Crystal record: CdTiP2O8 (C2/m)

This crystal was derived from CaTiP2O8 (C2/m; itself a constructed crystal) by replacing Ca by Cd.

r2SCAN: meta-GGA DFT (VASP), gave the structure
HSE06: hybrid DFT (VASP), at the r2SCAN geometry
PBEsol: plane-wave DFT (Quantum ESPRESSO), relaxed for itself

Computing times, on virtual CPUs of a shared AMD EPYC server
Method | k-points | One run
r2SCAN (VASP) | 6×6×4 | not given
PBEsol (Quantum ESPRESSO) | 6×6×4 | 1.9 min on 8 CPUs
Hartree-Fock (VASP) | 3×3×2 | not given
HSE06 (VASP) | 3×3×2 | not given
RPA@r2SCAN (VASP) | n/a | not given
One run is the wall time to compute the 12-atom cell from scratch, at fixed geometry with those k-points, plus any analysis of its bands, orbitals and charges, which differs between methods. The RPA's time for a cell covers about twenty starts of its program, on the primitive cell and several k-meshes, which count as one run.

The formation energy's elemental references include orthorhombic P.

data_CdTiP2O8
_symmetry_space_group_name_H-M 'C2/m'
_symmetry_Int_Tables_number 12
_cell_length_a 8.037
_cell_length_b 5.262
_cell_length_c 6.863
_cell_angle_alpha 90
_cell_angle_beta 91.7
_cell_angle_gamma 90
loop_
_atom_site_label
_atom_site_fract_x
_atom_site_fract_y
_atom_site_fract_z
O1 0.2268 0 0.4366
O2 0.2663 0 0.0706
O3 0.4608 0.2398 0.2939
P1 0.349 0 0.2692
Cd1 0 0 0
Ti1 0 0 0.5

Band gap (eV): r2SCAN gives 2.59, HSE06 gives 3.87, PBEsol gives 2.25
Formation energy (eV/atom): r2SCAN gives −2.560, PBEsol gives −2.370
Volume per atom (Å³): r2SCAN gives 12.09, PBEsol gives 12.20
Harmonic-mean hole mass (m_e): r2SCAN gives 2.21, PBEsol gives 2.10

In r2SCAN the gap is nearly direct; the valence edge is mainly O p; the conduction edge is mainly Ti d. Hartree-Fock typically makes a semiconductor's gap 5.9 eV too wide. Hartree-Fock in the program VASP disagrees on the band gap, giving 13.36 eV.

At 0 K, the machine-learned potential MACE-MPA-0 finds no imaginary vibration in a supercell of 48 atoms. The RPA's numerical error is about 5 meV per atom in a crystal with a clear gap and 15 in one without, or at times three times that, so it doesn't resolve smaller differences. In RPA@r2SCAN (VASP), at the r2SCAN geometry, this crystal's formation energy from the elements is −2.442 eV/atom.